Relaxed structures from a DFT study of B at the coincidence interface of Rh(111) with Si-terminated 3C-SiC(111)

They can include metastable forms and reference structures, such as a clean host or a free molecule. Learned potentials proposed many of the starting structures, and made any amorphous part.

A periodic cell (Rh108), relaxed in r2SCAN:
108
Lattice="11.4019 0 0 0 11.4019 0 0 0 11.4019" pbc="T T T"
Rh 0 0 0
Rh 3.8 0 0
Rh 7.601 0.001 0
Rh 1.9 1.901 0
Rh 5.7 1.901 0
Rh 9.501 1.901 0
Rh 0 3.801 0
Rh 3.8 3.801 0
Rh 7.601 3.801 0
Rh 1.9 5.701 0
Rh 5.701 5.701 0
Rh 9.501 5.701 0
Rh 0 7.602 0
Rh 3.8 7.601 0
Rh 7.601 7.601 0
Rh 1.9 9.502 0
Rh 5.7 9.502 0
Rh 9.501 9.502 0
Rh 1.9 0 1.9
Rh 5.7 0 1.9
Rh 9.501 0.001 1.9
Rh 0 1.901 1.9
Rh 3.8 1.901 1.9
Rh 7.601 1.901 1.9
Rh 1.9 3.801 1.9
Rh 5.701 3.801 1.9
Rh 9.501 3.801 1.9
Rh 0 5.701 1.901
Rh 3.8 5.701 1.901
Rh 7.601 5.701 1.9
Rh 1.9 7.602 1.9
Rh 5.701 7.602 1.9
Rh 9.501 7.601 1.9
Rh -0.001 9.502 1.9
Rh 3.8 9.502 1.9
Rh 7.601 9.502 1.9
Rh -0.001 0.001 3.8
Rh 3.8 0.001 3.8
Rh 7.601 0.001 3.801
Rh 1.9 1.901 3.801
Rh 5.7 1.901 3.8
Rh 9.501 1.901 3.801
Rh 0 3.801 3.801
Rh 3.8 3.801 3.801
Rh 7.601 3.801 3.801
Rh 1.9 5.701 3.801
Rh 5.701 5.701 3.801
Rh 9.501 5.701 3.801
Rh 0 7.602 3.8
Rh 3.8 7.602 3.801
Rh 7.601 7.601 3.801
Rh 1.9 9.502 3.801
Rh 5.7 9.502 3.801
Rh 9.501 9.502 3.8
Rh 1.9 0 5.701
Rh 5.7 0.001 5.701
Rh 9.501 0 5.701
Rh 0 1.901 5.701
Rh 3.8 1.901 5.701
Rh 7.601 1.901 5.701
Rh 1.9 3.801 5.701
Rh 5.7 3.801 5.701
Rh 9.501 3.801 5.701
Rh 0 5.702 5.701
Rh 3.8 5.701 5.701
Rh 7.601 5.701 5.701
Rh 1.9 7.602 5.701
Rh 5.701 7.602 5.701
Rh 9.501 7.601 5.701
Rh -0.001 9.502 5.701
Rh 3.8 9.502 5.701
Rh 7.601 9.502 5.701
Rh -0.001 0 7.601
Rh 3.8 0 7.601
Rh 7.601 0 7.601
Rh 1.9 1.901 7.601
Rh 5.701 1.901 7.601
Rh 9.501 1.901 7.601
Rh 0 3.801 7.601
Rh 3.8 3.801 7.601
Rh 7.601 3.801 7.601
Rh 1.9 5.701 7.601
Rh 5.7 5.701 7.601
Rh 9.501 5.701 7.601
Rh -0.001 7.602 7.601
Rh 3.8 7.601 7.601
Rh 7.601 7.601 7.601
Rh 1.9 9.502 7.601
Rh 5.7 9.502 7.601
Rh 9.501 9.502 7.601
Rh 1.9 0 9.501
Rh 5.701 0 9.501
Rh 9.501 0 9.501
Rh 0 1.901 9.502
Rh 3.8 1.901 9.502
Rh 7.601 1.901 9.501
Rh 1.9 3.801 9.502
Rh 5.701 3.801 9.502
Rh 9.501 3.801 9.502
Rh 0 5.701 9.502
Rh 3.8 5.701 9.502
Rh 7.601 5.701 9.502
Rh 1.9 7.601 9.502
Rh 5.701 7.601 9.502
Rh 9.501 7.601 9.502
Rh 0 9.502 9.502
Rh 3.8 9.502 9.502
Rh 7.601 9.502 9.501

A periodic cell (BRh108), relaxed in r2SCAN:
109
Lattice="11.4019 0 0 0 11.4019 0 0 0 11.4019" pbc="T T T"
Rh 7.599 7.603 0
B 1.898 1.901 1.9
Rh 3.925 1.901 1.9
Rh 7.599 1.901 1.9
Rh 11.273 1.902 1.9
Rh 5.71 3.819 1.9
Rh 9.489 3.819 1.9
Rh 1.898 3.929 1.9
Rh 3.816 5.713 1.9
Rh 7.6 5.703 1.9
Rh 11.383 5.713 1.901
Rh 1.898 7.602 1.9
Rh 5.7 7.602 1.9
Rh 9.498 7.603 1.9
Rh 3.816 9.491 1.899
Rh 7.599 9.501 1.9
Rh 11.383 9.492 1.9
Rh 1.899 11.276 1.9
Rh 5.71 11.386 1.9
Rh 9.488 11.386 1.9
Rh 5.71 1.901 3.817
Rh 9.489 1.901 3.817
Rh 3.818 3.821 3.819
Rh 7.599 3.806 3.804
Rh 11.381 3.821 3.82
Rh 1.898 5.713 3.817
Rh 5.705 5.708 3.803
Rh 9.494 5.708 3.804
Rh 3.803 7.602 3.804
Rh 7.6 7.602 3.8
Rh 11.396 7.603 3.804
Rh 1.898 9.491 3.817
Rh 5.705 9.496 3.803
Rh 9.493 9.496 3.804
Rh 3.818 11.384 3.82
Rh 7.599 11.399 3.804
Rh 11.381 11.384 3.819
Rh 1.899 1.901 3.927
Rh 3.815 1.901 5.712
Rh 7.599 1.901 5.702
Rh 11.383 1.902 5.711
Rh 1.898 3.819 5.712
Rh 5.705 3.804 5.707
Rh 9.494 3.805 5.707
Rh 3.801 5.708 5.707
Rh 7.599 5.704 5.702
Rh 11.397 5.709 5.707
Rh 1.898 7.602 5.702
Rh 5.701 7.602 5.703
Rh 9.498 7.603 5.703
Rh 3.801 9.496 5.707
Rh 7.599 9.501 5.702
Rh 11.397 9.497 5.707
Rh 1.898 11.386 5.712
Rh 5.705 11.4 5.707
Rh 9.493 11.4 5.707
Rh 7.599 0.001 7.601
Rh 1.898 1.901 7.601
Rh 5.7 1.902 7.601
Rh 9.499 1.901 7.601
Rh 3.802 3.806 7.601
Rh 7.599 3.802 7.601
Rh 11.396 3.805 7.601
Rh 1.898 5.703 7.601
Rh 5.7 5.704 7.601
Rh 9.498 5.704 7.601
Rh 3.798 7.602 7.601
Rh 7.599 7.602 7.601
Rh 11.4 7.603 7.601
Rh 1.898 9.502 7.601
Rh 5.701 9.5 7.601
Rh 9.498 9.501 7.601
Rh 3.803 11.399 7.601
Rh 11.396 11.399 7.601
Rh 3.816 1.901 9.49
Rh 7.599 1.902 9.5
Rh 11.383 1.902 9.49
Rh 1.898 3.819 9.49
Rh 5.705 3.804 9.495
Rh 9.494 3.805 9.495
Rh 3.802 5.708 9.495
Rh 7.599 5.704 9.499
Rh 11.397 5.708 9.495
Rh 1.898 7.603 9.5
Rh 5.701 7.602 9.499
Rh 9.498 7.603 9.499
Rh 3.802 9.496 9.495
Rh 7.599 9.501 9.499
Rh 11.397 9.497 9.495
Rh 1.898 11.386 9.49
Rh 5.705 11.4 9.495
Rh 9.493 11.4 9.495
Rh 1.898 1.902 11.275
Rh 5.71 1.901 11.385
Rh 9.488 1.902 11.385
Rh 3.818 3.821 11.382
Rh 7.599 3.805 11.398
Rh 11.381 3.821 11.382
Rh 1.899 5.713 11.385
Rh 5.705 5.708 11.398
Rh 9.493 5.708 11.399
Rh 3.802 7.602 11.398
Rh 11.396 7.603 11.398
Rh 1.899 9.492 11.385
Rh 5.705 9.496 11.398
Rh 9.494 9.497 11.399
Rh 3.818 11.384 11.382
Rh 7.599 11.399 11.398
Rh 11.381 11.384 11.383

A periodic cell (BRh107), relaxed in r2SCAN:
108
Lattice="11.4019 0 0 0 11.4019 0 0 0 11.4019" pbc="T T T"
B 7.598 1.307 0.003
Rh 1.898 1.897 0.002
Rh 5.645 1.862 0.001
Rh 9.552 1.861 0.003
Rh 0.01 3.818 0.003
Rh 3.785 3.818 0.002
Rh 7.598 3.793 0.002
Rh 1.898 5.719 0.002
Rh 5.701 5.689 0.003
Rh 9.496 5.689 0.003
Rh 3.805 7.596 0.002
Rh 7.598 7.608 0.002
Rh 11.393 7.596 0.003
Rh 1.897 9.491 0.002
Rh 5.725 9.513 0.002
Rh 9.472 9.512 0.003
Rh 3.801 11.378 0.003
Rh 11.395 11.377 0.002
Rh 3.8 1.895 1.903
Rh 11.398 1.896 1.904
Rh 1.898 3.798 1.904
Rh 5.687 3.805 1.914
Rh 9.51 3.805 1.914
Rh 0 5.697 1.906
Rh 3.796 5.697 1.907
Rh 7.599 5.689 1.9
Rh 1.898 7.595 1.909
Rh 5.699 7.599 1.902
Rh 9.499 7.599 1.903
Rh 3.8 9.494 1.903
Rh 7.599 9.512 1.876
Rh 11.397 9.493 1.903
Rh 1.897 11.394 1.902
Rh 5.712 11.37 1.889
Rh 9.486 11.37 1.889
Rh 7.599 1.861 1.956
Rh 1.898 1.895 3.8
Rh 5.697 1.896 3.801
Rh 9.499 1.895 3.802
Rh -0.001 3.791 3.805
Rh 3.796 3.791 3.805
Rh 7.598 3.818 3.816
Rh 1.898 5.695 3.805
Rh 5.694 5.698 3.805
Rh 9.502 5.697 3.805
Rh 3.8 7.599 3.802
Rh 7.599 7.596 3.796
Rh 11.398 7.599 3.802
Rh 1.897 9.496 3.806
Rh 5.698 9.494 3.8
Rh 9.499 9.493 3.8
Rh 3.8 11.397 3.801
Rh 7.599 11.377 3.799
Rh 11.397 11.397 3.8
Rh 1.897 0 5.703
Rh 3.801 1.894 5.703
Rh 7.598 1.896 5.703
Rh 11.396 1.895 5.704
Rh 1.898 3.792 5.703
Rh 5.697 3.797 5.703
Rh 9.5 3.798 5.703
Rh 0 5.695 5.703
Rh 3.795 5.695 5.704
Rh 7.598 5.719 5.703
Rh 1.898 7.595 5.703
Rh 5.692 7.596 5.703
Rh 9.505 7.595 5.703
Rh 0 9.496 5.703
Rh 3.795 9.496 5.703
Rh 7.598 9.491 5.703
Rh 5.698 11.393 5.703
Rh 9.499 11.394 5.703
Rh 1.898 1.895 7.606
Rh 5.697 1.895 7.605
Rh 9.499 1.895 7.605
Rh -0.001 3.791 7.602
Rh 3.796 3.791 7.601
Rh 7.599 3.818 7.591
Rh 1.898 5.695 7.601
Rh 5.695 5.697 7.601
Rh 9.503 5.697 7.601
Rh 3.799 7.599 7.604
Rh 7.598 7.597 7.61
Rh 11.398 7.598 7.605
Rh 1.897 9.496 7.601
Rh 5.698 9.493 7.606
Rh 9.499 9.493 7.606
Rh 3.8 11.397 7.606
Rh 7.599 11.378 7.607
Rh 11.397 11.396 7.606
Rh 3.799 1.895 9.503
Rh 7.598 1.862 9.45
Rh 11.397 1.895 9.502
Rh 1.897 3.797 9.503
Rh 5.687 3.806 9.492
Rh 9.51 3.805 9.493
Rh -0.001 5.698 9.5
Rh 3.795 5.697 9.5
Rh 7.599 5.689 9.506
Rh 1.897 7.596 9.498
Rh 5.699 7.6 9.504
Rh 9.498 7.599 9.505
Rh 3.8 9.493 9.503
Rh 7.599 9.513 9.531
Rh 11.396 9.493 9.504
Rh 1.898 11.393 9.504
Rh 5.711 11.37 9.518
Rh 9.486 11.37 9.517

A periodic cell (BC36Rh84Si36), relaxed in r2SCAN with the first 30 atoms held:
157
Lattice="8.0618 4.6545 0 -8.0618 4.6545 0 0 0 25.4217" pbc="T T T"
Si -5.378 3.107 21.382
Si -0.003 3.106 21.382
Si 5.372 3.107 21.382
Si -2.696 4.651 21.382
Si 2.679 4.651 21.382
Si 8.053 4.651 21.382
Si -5.375 6.2 21.382
Si 0 6.201 21.382
Si 5.374 6.201 21.382
C -4.483 4.653 21.872
C 0.892 4.653 21.872
C 6.267 4.653 21.872
C 0.892 1.55 22.005
C -1.796 3.102 22.023
C 3.579 3.101 22.023
C -1.795 6.204 22.005
C 3.579 6.204 22.005
C 0.892 7.756 22.023
Rh -3.145 2.312 23.864
Rh -0.437 2.327 23.864
Rh 2.23 2.311 23.864
Rh -7.18 4.664 23.864
Rh -4.483 4.653 23.932
Rh -1.805 4.665 23.864
Rh 0.892 4.653 23.932
Rh 3.57 4.665 23.864
Rh 6.267 4.653 23.932
Rh -3.124 6.982 23.864
Rh -0.458 6.966 23.864
Rh 2.251 6.982 23.864
Rh 0.885 1.553 0.592
Rh -5.843 3.869 0.649
Rh -4.493 6.219 0.65
Rh -1.801 6.207 0.591
Rh 3.574 6.207 0.591
Rh -1.806 1.565 0.651
Rh -3.131 3.877 0.651
Rh -0.467 3.869 0.652
Rh 2.244 3.876 0.652
Rh 4.907 3.869 0.651
Rh 0.882 6.22 0.651
Rh -0.444 8.531 0.653
Rh -0.462 0.78 2.814
Rh -4.494 3.104 2.811
Rh -1.806 3.106 2.841
Rh 0.881 3.103 2.814
Rh 3.569 3.103 2.841
Rh -5.839 5.432 2.812
Rh -3.149 5.434 2.813
Rh -0.463 5.433 2.813
Rh 2.226 5.432 2.814
Rh 4.909 5.433 2.813
Rh -1.806 7.759 2.813
Rh 0.88 7.758 2.844
Rh -3.155 2.331 5.008
Rh -0.47 2.33 5.013
Rh 2.217 2.334 5.011
Rh -7.187 4.66 5.008
Rh -4.497 4.66 5.009
Rh -1.808 4.66 5.012
Rh 0.874 4.657 5.014
Rh 3.565 4.657 5.013
Rh 6.249 4.656 5.013
Rh -3.154 6.985 5.011
Rh -0.473 6.985 5.015
Rh 2.218 6.98 5.007
Rh -1.819 1.559 7.194
Rh 0.853 1.555 7.204
Rh -5.851 3.89 7.173
Rh -3.161 3.89 7.184
Rh -0.474 3.896 7.199
Rh 2.206 3.87 7.199
Rh 4.899 3.888 7.2
Rh -4.486 6.204 7.192
Rh -1.815 6.211 7.225
Rh 0.882 6.206 7.198
Rh 3.549 6.192 7.198
Rh -0.48 8.538 7.197
Rh -4.419 3.059 9.323
Rh -5.841 5.53 9.342
Rh 0.811 7.731 9.347
Rh -0.517 0.788 9.382
Rh -1.815 3.123 9.372
Rh 0.843 3.122 9.399
Rh 3.563 3.111 9.375
Rh -3.165 5.431 9.422
Rh -0.46 5.429 9.411
Rh 2.203 5.402 9.386
Rh 4.905 5.419 9.407
Rh -1.833 7.779 9.406
B -5.75 3.912 10.562
Rh -3.14 2.31 11.598
Rh 2.212 2.35 11.591
Rh -0.478 2.366 11.586
Rh -7.305 4.725 11.635
Rh -1.845 4.658 11.584
Rh 3.523 4.659 11.585
Rh -3.167 7.017 11.593
Rh -0.495 6.965 11.598
Rh 0.846 4.661 11.692
Rh 6.219 4.658 11.682
Rh 2.211 6.922 11.722
Rh -4.481 4.688 11.987
Si -2.702 1.592 13.812
Si 2.665 1.606 13.821
Si -0.01 3.051 13.808
Si -2.598 4.651 13.838
Si 2.75 4.655 13.816
Si -0.006 6.254 13.807
Si -2.701 7.706 13.809
Si -8.003 4.649 13.857
Si 2.679 7.702 13.874
C 6.277 4.649 14.376
C -4.457 4.657 14.383
C 0.908 4.652 14.367
C 0.907 1.552 14.524
C -1.774 3.094 14.513
C 3.595 3.104 14.511
C -1.772 6.208 14.514
C 3.603 6.196 14.53
C 0.907 7.756 14.535
Si -4.469 4.657 16.334
Si 0.902 4.652 16.325
Si 6.274 4.651 16.331
Si 0.904 1.552 16.384
Si -1.782 3.098 16.377
Si 3.59 3.103 16.376
Si -1.781 6.206 16.377
Si 3.593 6.2 16.388
Si 0.901 7.753 16.392
C -0.895 1.538 16.979
C -3.582 3.112 16.976
C 1.793 3.113 16.979
C -6.25 4.654 16.979
C -0.878 4.652 16.976
C 4.497 4.65 16.984
C -3.581 6.196 16.975
C 1.793 6.191 16.981
C -0.897 7.766 16.983
Si -0.898 1.542 18.868
Si -3.585 3.109 18.868
Si 1.79 3.109 18.868
Si -6.258 4.653 18.869
Si -0.885 4.653 18.867
Si 4.489 4.652 18.871
Si -3.584 6.197 18.868
Si 1.79 6.195 18.87
Si -0.899 7.763 18.871
C -2.692 1.563 19.479
C 2.683 1.563 19.479
C -0.006 3.089 19.479
C -8.045 4.652 19.48
C -2.671 4.652 19.479
C 2.703 4.651 19.482
C -0.005 6.216 19.48
C -2.694 7.743 19.481
C 2.681 7.743 19.479

A periodic cell (BC36Rh84Si36), relaxed in r2SCAN with the first 30 atoms held:
157
Lattice="8.0618 4.6545 0 -8.0618 4.6545 0 0 0 25.4217" pbc="T T T"
Si -5.378 3.107 21.382
Si -0.003 3.106 21.382
Si 5.372 3.107 21.382
Si -2.696 4.651 21.382
Si 2.679 4.651 21.382
Si 8.053 4.651 21.382
Si -5.375 6.2 21.382
Si 0 6.201 21.382
Si 5.374 6.201 21.382
C -4.483 4.653 21.872
C 0.892 4.653 21.872
C 6.267 4.653 21.872
C 0.892 1.55 22.005
C -1.796 3.102 22.023
C 3.579 3.101 22.023
C -1.795 6.204 22.005
C 3.579 6.204 22.005
C 0.892 7.756 22.023
Rh -3.145 2.312 23.864
Rh -0.437 2.327 23.864
Rh 2.23 2.311 23.864
Rh -7.18 4.664 23.864
Rh -4.483 4.653 23.932
Rh -1.805 4.665 23.864
Rh 0.892 4.653 23.932
Rh 3.57 4.665 23.864
Rh 6.267 4.653 23.932
Rh -3.124 6.982 23.864
Rh -0.458 6.966 23.864
Rh 2.251 6.982 23.864
Rh 0.891 1.552 0.59
Rh -1.796 6.207 0.592
Rh 3.579 6.207 0.592
Rh -1.799 1.565 0.651
Rh -5.837 3.869 0.651
Rh -3.125 3.877 0.652
Rh -0.462 3.868 0.651
Rh 2.25 3.876 0.651
Rh 4.913 3.869 0.652
Rh -4.488 6.22 0.651
Rh 0.888 6.219 0.651
Rh -0.437 8.531 0.652
Rh -0.451 0.778 2.814
Rh -4.483 3.103 2.813
Rh -1.797 3.104 2.843
Rh 0.892 3.103 2.813
Rh 3.58 3.105 2.843
Rh -5.828 5.432 2.814
Rh -3.138 5.433 2.813
Rh -0.453 5.432 2.813
Rh 2.237 5.432 2.814
Rh 4.921 5.433 2.814
Rh -1.795 7.757 2.812
Rh 0.892 7.757 2.843
Rh -3.142 2.331 5.013
Rh -0.453 2.328 5.01
Rh 2.235 2.332 5.009
Rh -7.168 4.657 5.009
Rh -4.48 4.655 5.013
Rh -1.795 4.661 5.011
Rh 0.891 4.66 5.013
Rh 3.582 4.66 5.014
Rh 6.263 4.655 5.013
Rh -3.137 6.982 5.011
Rh -0.454 6.984 5.011
Rh 2.236 6.981 5.014
Rh -1.791 1.563 7.191
Rh 0.892 1.556 7.195
Rh -5.836 3.884 7.192
Rh -3.151 3.881 7.199
Rh -0.464 3.891 7.192
Rh 2.239 3.875 7.191
Rh 4.927 3.895 7.199
Rh -4.47 6.216 7.192
Rh -1.795 6.21 7.218
Rh 0.9 6.201 7.198
Rh 3.579 6.21 7.218
Rh -0.452 8.524 7.192
Rh 0.885 3.211 9.349
Rh -0.539 0.723 9.351
Rh -4.49 3.107 9.406
Rh -1.814 3.119 9.358
Rh 3.598 3.12 9.359
Rh -5.732 5.39 9.351
Rh -3.136 5.428 9.409
Rh -0.447 5.442 9.408
Rh 2.238 5.428 9.407
Rh 4.927 5.44 9.406
Rh 0.892 7.741 9.36
Rh -1.803 7.761 9.407
B 0.892 1.557 10.539
Rh -3.137 2.312 11.578
Rh -1.811 4.663 11.575
Rh 3.559 4.669 11.578
Rh -3.128 7.001 11.575
Rh -0.446 6.972 11.576
Rh 2.252 7 11.577
Rh -0.534 2.377 11.719
Rh 2.316 2.38 11.72
Rh -7.167 4.567 11.721
Rh 6.247 4.644 11.739
Rh -4.458 4.651 11.739
Rh 0.887 4.685 11.734
Si -2.715 1.6 13.804
Si 2.737 4.648 13.805
Si -2.636 4.652 13.804
Si -0.031 6.252 13.804
Si -2.72 7.709 13.805
Si 2.651 7.711 13.805
Si 2.651 1.577 13.866
Si -0.011 3.061 13.867
Si -8.027 4.666 13.867
C -4.48 4.645 14.373
C 0.898 4.66 14.374
C 6.257 4.655 14.373
C -1.796 3.106 14.517
C 3.583 3.1 14.517
C -1.796 6.204 14.501
C 3.579 6.204 14.5
C 0.888 7.753 14.517
C 0.891 1.55 14.556
Si -4.48 4.648 16.331
Si 0.894 4.657 16.331
Si 6.261 4.653 16.331
Si 0.892 1.55 16.406
Si -1.797 3.102 16.38
Si 3.58 3.103 16.38
Si -1.796 6.204 16.368
Si 3.579 6.204 16.367
Si 0.892 7.754 16.38
C -0.91 1.54 16.983
C -3.594 3.109 16.977
C 1.783 3.115 16.983
C -6.26 4.649 16.983
C -0.888 4.655 16.973
C 4.484 4.655 16.977
C -3.592 6.193 16.973
C 1.785 6.195 16.977
C -0.908 7.766 16.973
Si -0.906 1.542 18.871
Si -3.592 3.107 18.868
Si 1.784 3.111 18.872
Si -6.265 4.651 18.871
Si -0.891 4.654 18.866
Si 4.482 4.654 18.868
Si -3.59 6.196 18.866
Si 1.785 6.197 18.868
Si -0.905 7.763 18.866
C -2.699 1.562 19.481
C 2.678 1.562 19.479
C -0.012 3.09 19.479
C -8.052 4.651 19.479
C -2.677 4.651 19.478
C 2.698 4.653 19.481
C -0.01 6.217 19.478
C -2.7 7.744 19.478
C 2.676 7.743 19.481

A periodic cell (BC36Rh84Si36), relaxed in r2SCAN with the first 30 atoms held:
157
Lattice="8.0618 4.6545 0 -8.0618 4.6545 0 0 0 25.4217" pbc="T T T"
Si -5.378 3.107 21.382
Si -0.003 3.106 21.382
Si 5.372 3.107 21.382
Si -2.696 4.651 21.382
Si 2.679 4.651 21.382
Si 8.053 4.651 21.382
Si -5.375 6.2 21.382
Si 0 6.201 21.382
Si 5.374 6.201 21.382
C -4.483 4.653 21.872
C 0.892 4.653 21.872
C 6.267 4.653 21.872
C 0.892 1.55 22.005
C -1.796 3.102 22.023
C 3.579 3.101 22.023
C -1.795 6.204 22.005
C 3.579 6.204 22.005
C 0.892 7.756 22.023
Rh -3.145 2.312 23.864
Rh -0.437 2.327 23.864
Rh 2.23 2.311 23.864
Rh -7.18 4.664 23.864
Rh -4.483 4.653 23.932
Rh -1.805 4.665 23.864
Rh 0.892 4.653 23.932
Rh 3.57 4.665 23.864
Rh 6.267 4.653 23.932
Rh -3.124 6.982 23.864
Rh -0.458 6.966 23.864
Rh 2.251 6.982 23.864
Rh 0.892 1.554 0.592
Rh -1.796 6.208 0.592
Rh 3.579 6.207 0.592
Rh -1.799 1.564 0.653
Rh -5.835 3.869 0.653
Rh -3.125 3.876 0.654
Rh -0.463 3.869 0.653
Rh 2.249 3.877 0.654
Rh 4.913 3.869 0.654
Rh -4.487 6.22 0.653
Rh 0.887 6.221 0.653
Rh -0.437 8.532 0.654
Rh -0.451 0.781 2.819
Rh -4.483 3.104 2.817
Rh -1.794 3.103 2.848
Rh 0.891 3.103 2.817
Rh 3.576 3.106 2.843
Rh -5.829 5.432 2.816
Rh -3.137 5.43 2.813
Rh -0.452 5.432 2.815
Rh 2.237 5.436 2.818
Rh 4.922 5.435 2.816
Rh -1.792 7.76 2.812
Rh 0.895 7.759 2.848
Rh -3.14 2.327 5.021
Rh -0.451 2.328 5.021
Rh 2.229 2.343 5.011
Rh -4.477 4.648 5.015
Rh -7.162 4.663 5.02
Rh -1.798 4.65 5.011
Rh 0.888 4.661 5.021
Rh 3.571 4.662 5.011
Rh 6.276 4.659 5.017
Rh -3.138 6.983 4.993
Rh -0.447 6.997 5.009
Rh 2.238 6.984 5.02
Rh -1.777 1.559 7.224
Rh 0.886 1.564 7.238
Rh -5.826 3.881 7.226
Rh -3.146 3.858 7.219
Rh -0.452 3.878 7.223
Rh 2.21 3.893 7.21
Rh 4.921 3.977 7.159
Rh -4.555 6.166 7.155
Rh -1.704 6.162 7.159
Rh 0.913 6.217 7.221
Rh 3.571 6.214 7.237
Rh -0.436 8.549 7.214
B -3.117 6.968 8.357
Rh -0.456 0.792 9.43
Rh -4.512 3.109 9.428
Rh -1.781 3.105 9.388
Rh 0.874 3.117 9.426
Rh -5.827 5.422 9.446
Rh -0.423 5.43 9.437
Rh 2.229 5.439 9.426
Rh 4.942 5.462 9.445
Rh 0.896 7.758 9.389
Rh 3.492 3.164 9.471
Rh -3.156 5.31 9.53
Rh -1.714 7.843 9.53
Rh -3.123 2.329 11.597
Rh 2.234 2.314 11.611
Rh -0.443 2.354 11.602
Rh -7.187 4.653 11.594
Rh -1.791 4.652 11.621
Rh 3.569 4.674 11.616
Rh -3.132 7.01 11.627
Rh -0.42 6.96 11.615
Rh 2.241 7.007 11.601
Rh 0.899 4.659 11.772
Rh 6.268 4.667 11.848
Rh -4.477 4.665 11.853
Si -2.725 1.602 13.815
Si 2.654 1.601 13.823
Si -0.032 3.053 13.817
Si -8.007 4.652 13.815
Si -2.635 4.654 13.825
Si 2.736 4.652 13.821
Si -0.033 6.25 13.825
Si -2.723 7.703 13.826
Si 2.652 7.703 13.819
C -4.486 4.652 14.362
C 0.891 4.651 14.368
C 6.265 4.653 14.358
C 0.89 1.549 14.515
C -1.796 3.1 14.515
C 3.576 3.102 14.52
C -1.796 6.203 14.522
C 3.577 6.204 14.516
C 0.891 7.755 14.517
Si -4.485 4.652 16.326
Si 0.891 4.652 16.327
Si 6.266 4.654 16.323
Si 0.89 1.55 16.377
Si -1.796 3.101 16.377
Si 3.577 3.101 16.38
Si -1.796 6.203 16.38
Si 3.578 6.204 16.377
Si 0.891 7.756 16.377
C -0.907 1.538 16.973
C -3.594 3.112 16.974
C 1.78 3.111 16.977
C -6.263 4.653 16.974
C -0.888 4.652 16.976
C 4.487 4.653 16.973
C -3.595 6.192 16.975
C 1.781 6.193 16.975
C -0.907 7.767 16.974
Si -0.905 1.541 18.866
Si -3.592 3.109 18.866
Si 1.782 3.108 18.867
Si -6.266 4.653 18.866
Si -0.891 4.652 18.867
Si 4.484 4.653 18.866
Si -3.592 6.196 18.867
Si 1.783 6.196 18.866
Si -0.905 7.764 18.866
C -2.698 1.563 19.477
C 2.676 1.562 19.479
C -0.013 3.089 19.479
C -8.052 4.652 19.478
C -2.677 4.652 19.478
C 2.697 4.652 19.478
C -0.011 6.217 19.478
C -2.7 7.743 19.477
C 2.675 7.744 19.478
